Relaxed surfaces of Sr2Ta2O7 (P21/c)

Miller indices refer to the conventional cell with roughly a = 13.8 Å, b = 5.7 Å, c = 7.9 Å, beta = 98.2°. A slab's termination, or an adsorbate's site, needn't be the most stable one. Unless it was free, the lattice is the bulk crystal's, which may come from another functional.

A (210) slab (84 O, 24 Sr and 24 Ta atoms), relaxed in r2SCAN with the first 48 atoms held:
132
Lattice="7.8897 0 0 -1.9742 17.7842 0 0 0 28.4436" pbc="T T F"
Sr 0.981 10.38 11.992
O 0.855 3.64 12.076
O 5.057 3.618 12.082
Sr 4.926 10.276 12.116
Sr 2.959 1.776 12.33
Sr 6.904 1.768 12.34
O -0.829 17.523 12.498
O 2.796 17.536 12.501
Sr 0.982 15.499 12.669
Sr 4.927 15.507 12.658
Sr 6.905 6.999 12.883
O 3.086 13.635 12.923
O -1.115 13.657 12.917
Sr 2.96 6.895 13.007
O -0.912 9.504 13.312
O 2.876 9.512 13.326
O 2.958 3.902 13.88
O 5.01 5.84 13.973
O 0.908 5.854 13.978
O 1.112 1.85 14.197
O 4.8 1.848 14.219
O 6.903 3.67 14.158
Ta 0.987 4.004 14.201
Ta 4.932 4.004 14.201
O 4.928 17.735 14.25
O 0.983 17.46 14.579
Ta -0.989 17.768 14.555
Ta 2.956 17.766 14.557
O -1.149 15.703 14.694
O 3.116 15.698 14.681
Ta -0.989 13.635 14.817
Ta 2.956 13.633 14.819
O 0.984 13.941 14.796
O 4.929 13.666 15.124
Ta -0.99 9.612 15.173
Ta 2.954 9.612 15.173
O 4.928 9.946 15.217
O -0.859 11.769 15.155
O 2.829 11.767 15.178
O 3.033 7.762 15.396
O 6.821 7.776 15.401
O 0.983 9.714 15.494
O 1.065 4.105 16.049
O 4.853 4.112 16.062
Sr 0.981 6.721 16.368
Sr 4.926 6.617 16.492
O 3.083 17.743 16.458
O -1.119 17.765 16.452
O 0.936 6.991 7.817
O 4.987 6.954 7.827
Sr 2.955 5.615 8.032
Sr 6.92 5.557 8.054
O 1.1 3.275 8.225
O 4.809 3.276 8.228
Sr 2.959 1.611 8.449
Sr 6.901 1.553 8.5
O -1.359 17.284 8.578
O 3.321 17.289 8.573
Sr -1.005 10.861 8.658
Sr 2.987 10.537 8.798
Sr 4.931 15.213 8.802
O 3.133 13.113 8.886
O -1.159 13.272 8.898
O 0.862 9.648 9.326
O 5.07 9.597 9.282
O 2.961 7.843 9.439
Ta 0.981 7.742 9.638
Ta 4.948 7.713 9.636
O 6.907 7.376 9.742
O 6.901 3.735 9.937
O 1.252 5.57 9.974
O 4.653 5.564 9.997
Ta 1.002 3.74 10.183
Ta 4.912 3.732 10.185
O 2.955 3.272 10.25
O 0.983 17.623 10.314
O 5.139 1.55 10.364
O 0.773 1.556 10.372
Ta -0.989 17.371 10.43
Ta 2.956 17.359 10.425
Ta 2.956 13.304 10.72
O -0.908 15.425 10.746
O 2.876 15.401 10.702
Ta -0.978 13.353 10.754
O 4.926 17.225 10.787
O 4.921 13.673 10.903
O 3.025 11.427 11.005
O -1.062 11.479 10.972
O 0.99 13.38 11.021
O 1.06 7.89 11.545
O 4.861 7.886 11.56
O 2.763 13.84 16.925
O -0.799 13.863 16.926
Sr 4.929 16.203 16.872
Sr 0.983 16.3 16.876
Sr 0.985 11.795 17.057
Sr 4.918 11.847 17.064
Sr 6.879 3.174 17.19
O 3.038 10.038 17.327
O -1.076 10.063 17.315
Sr 2.999 3.285 17.526
O 2.933 5.83 17.646
O 6.912 5.725 17.676
O 4.996 2.263 18.437
O 2.918 0.307 18.52
O 6.938 0.197 18.621
O 0.92 2.357 18.571
O 4.927 14.073 18.692
O 2.935 15.997 18.709
Ta -0.959 14.123 18.76
Ta 2.923 14.12 18.754
O -0.969 16.008 18.774
Ta 0.969 0.496 18.99
Ta 4.944 0.482 18.98
O 0.983 14.081 19.043
O 0.97 6.886 19.106
Ta 2.967 10.15 19.179
Ta -1.007 10.156 19.17
O 0.978 10.355 19.206
O -1.004 12.206 19.233
O 2.966 12.195 19.228
O 4.911 6.63 19.303
O 4.925 10.386 19.316
Ta 6.914 6.446 19.399
Ta 2.894 6.452 19.39
O 2.972 8.466 19.931
O 6.863 8.461 19.892
O 2.641 4.941 20.359
O 7.166 5.076 20.539
O 4.902 0.565 20.711
O 0.997 0.809 20.735
Sr 0.896 3.305 20.852

A (111) slab (84 O, 24 Sr and 24 Ta atoms), relaxed in r2SCAN with the first 48 atoms held:
132
Lattice="9.7355 0 0 1.7418 14.817 0 0 0 28.3569" pbc="T T F"
O 3.776 0.006 11.956
O 10.33 14.793 12.027
O 0.728 5.797 12.144
O 5.652 5.827 12.073
O 8.061 7.161 12.441
Ta 9.623 12.804 12.478
Sr 6.279 1.114 12.553
Ta 4.686 4.284 12.635
O 1.292 1.204 12.775
Sr 6.401 11.042 12.915
O 3.719 2.492 13.033
O 8.591 2.494 13.028
O 8.892 11.181 13.036
O 3.944 11.138 13.137
O 5.629 8.533 13.167
Sr 3.137 8.728 13.194
O 10.411 8.487 13.276
O 1.594 12.671 13.518
Ta 3.016 0.618 13.592
Sr 1.414 3.783 13.686
O 6.158 3.562 13.773
Ta 9.555 6.915 13.751
O 3.728 4.972 14.125
O 8.63 4.99 14.082
O 8.912 13.845 14.232
O 4.01 13.826 14.275
O 4.74 0.438 14.584
Ta 3.085 11.902 14.606
Sr 9.484 0.217 14.671
Ta 7.882 3.382 14.765
O 1.311 6.145 14.839
O 2.229 10.33 15.081
O 8.695 7.679 15.22
Sr 9.503 10.089 15.163
O 7.011 10.284 15.19
O 2.307 1.506 15.329
O 7.179 1.508 15.324
O 3.748 7.636 15.321
Sr 6.239 7.775 15.442
O 9.606 2.796 15.582
Ta 7.953 14.533 15.722
Sr 4.619 2.886 15.804
Ta 3.016 6.013 15.879
O 4.579 11.656 15.916
O 2.176 13.02 16.213
O 2.31 4.024 16.329
O 6.988 12.99 16.284
O 7.122 3.994 16.401
O 1.268 1.06 7.176
O 7.783 6.234 7.151
O 3.788 7.632 7.938
O 7.662 1.464 8.102
Sr 9.789 2.991 8.155
O 5.33 3.283 8.448
O 2.232 13.217 8.527
Ta 3.268 14.72 8.527
Ta 8.329 6.787 8.734
O 8.7 8.602 8.843
Sr 4.562 5.565 8.901
Sr 6.583 10.441 8.929
O 2.114 4.037 9.031
O 4.223 10.24 9.026
O 7.425 12.785 9.011
Sr 9.61 13.868 9.072
O 5.03 14.518 9.194
Ta 6.504 2.219 9.342
Ta 3.418 8.61 9.443
O 9.465 5.385 9.495
O 0.72 0.917 9.896
O 6.849 6.566 9.879
O 2.225 6.828 9.891
O 5.734 0.643 9.996
Sr 3.27 2.272 10.392
O 8.19 2.551 10.374
Ta 1.542 5.226 10.444
Ta 6.441 13.615 10.368
O 2.153 9.495 10.649
O 4.632 7.909 10.69
Sr 3.029 11.737 10.654
O 5.496 12.11 10.809
O 10.245 12.172 10.834
O 7.045 9.403 11.041
O 5.668 3.165 11.147
Sr 9.576 9.498 11.129
O 0.825 3.285 11.249
O 3.247 4.634 11.354
Ta 9.551 1.675 11.556
Sr 7.953 4.739 11.599
Ta 6.347 7.759 11.662
O 7.87 13.43 11.709
O 4.77 5.387 16.648
Ta 6.293 11.058 16.695
Ta 1.347 2.325 16.801
Sr 4.687 14.078 16.757
O 9.393 14.183 17.002
O 0.338 0.715 17.108
O 5.23 0.835 17.21
Sr 3.064 9.318 17.228
O 5.595 9.414 17.316
O 2.395 6.645 17.523
O 7.144 6.707 17.548
Sr 9.611 7.08 17.703
O 10.487 9.322 17.708
O 8.008 10.908 17.667
Ta 11.098 13.591 17.913
O 2.709 1.449 17.982
Sr 7.628 1.728 17.965
Ta 6.199 5.202 17.989
O 5.164 3.357 18.361
O 0.442 3.083 18.461
O 10.415 11.989 18.466
O 5.791 12.251 18.478
Ta 9.222 10.207 18.914
O 3.175 13.432 18.862
Ta 4.394 1.781 19.015
O 7.609 4.298 19.163
Sr 3.03 4.949 19.285
O 5.215 6.031 19.346
O 8.416 8.577 19.331
O 10.526 14.78 19.326
Sr 6.057 8.376 19.428
O 3.94 10.214 19.514
Sr 8.078 13.251 19.456
Ta 4.311 12.03 19.623
Ta 9.372 4.097 19.83
O 0.672 5.6 19.83
O 5.568 0.717 19.909
Sr 1.109 1.009 20.202
O 3.236 2.536 20.255
O 8.852 11.185 20.419
O 9.63 2.94 21.181
O 4.856 12.583 21.206

A (010) slab (56 O, 16 Sr and 16 Ta atoms), relaxed in r2SCAN with the first 34 atoms held:
88
Lattice="7.8897 0 0 -1.9742 13.6435 0 0 0 26.903" pbc="T T F"
O 6.902 2.747 11.845
O -0.988 8.102 11.811
Sr -0.985 12.632 11.945
Ta 0.984 2.463 12.026
Ta 4.929 2.463 12.026
Sr 2.956 5.372 12.032
Sr 6.901 5.372 12.019
Ta 0.985 8.323 12.024
Ta 4.93 8.323 12.027
Sr 2.96 12.632 12.106
O 2.958 2.747 12.206
O 2.957 8.102 12.24
O 0.906 1.201 13.378
O 5.007 1.187 13.384
O 0.859 4.119 13.404
O 5.06 4.106 13.423
O 5.09 6.816 13.448
O 0.825 6.828 13.455
O 0.855 9.538 13.48
O 5.057 9.525 13.499
O 5.01 12.443 13.525
O 0.908 12.457 13.519
O 2.958 5.542 14.663
O 2.958 10.896 14.697
Sr 2.955 1.011 14.797
Ta 0.986 5.32 14.876
Ta 4.93 5.32 14.879
Sr -0.985 8.271 14.884
Sr 2.959 8.271 14.871
Ta 0.987 11.18 14.877
Ta 4.932 11.18 14.877
Sr 6.9 1.011 14.958
O 6.903 5.542 15.092
O -0.987 10.896 15.058
O 0.961 12.593 7.914
O 5.146 3.586 8.088
O 4.998 6.797 8.105
O 4.935 12.872 8.155
O 0.9 3.269 8.35
O 2.978 10.785 8.883
Sr 2.916 1.151 9.037
Sr 6.827 1.714 9.031
Ta 4.935 5.132 9.029
O 2.857 5.373 8.953
O -1.006 10.793 8.995
Ta 1.009 4.864 9.215
O 7.034 5.432 9.246
Ta 1.006 11.297 9.166
Ta 4.912 11.382 9.16
Sr -1.121 8.033 9.334
Sr 3.098 7.997 9.313
O 4.864 9.424 10.425
O 1.127 6.853 10.523
O 1.059 9.514 10.455
O 4.856 1.245 10.579
O 1.024 1.261 10.568
O 1.032 12.464 10.555
O 4.877 12.255 10.73
O 4.842 4.139 10.755
O 4.803 6.763 10.752
O 1.106 4.167 10.889
O 4.81 9.476 16.014
O 1.074 9.505 16.148
O 1.039 1.389 16.173
O 1.113 6.881 16.151
O 4.883 1.179 16.348
O 1.059 12.398 16.324
O 4.891 12.383 16.335
O 4.856 4.13 16.448
O 4.789 6.791 16.38
O 1.051 4.22 16.478
Sr 2.817 5.646 17.59
Sr 7.036 5.611 17.569
Ta 1.004 2.261 17.743
Ta 4.909 2.347 17.737
O -1.118 8.211 17.657
Ta 4.907 8.78 17.688
O 6.922 2.85 17.908
Ta 0.98 8.511 17.874
Sr -0.911 11.929 17.872
Sr 3 12.493 17.866
O 2.937 2.859 18.02
O 3.059 8.271 17.95
O 5.015 10.374 18.553
O 0.981 0.772 18.748
O 0.917 6.846 18.798
O 0.769 10.057 18.815
O 4.954 1.05 18.989
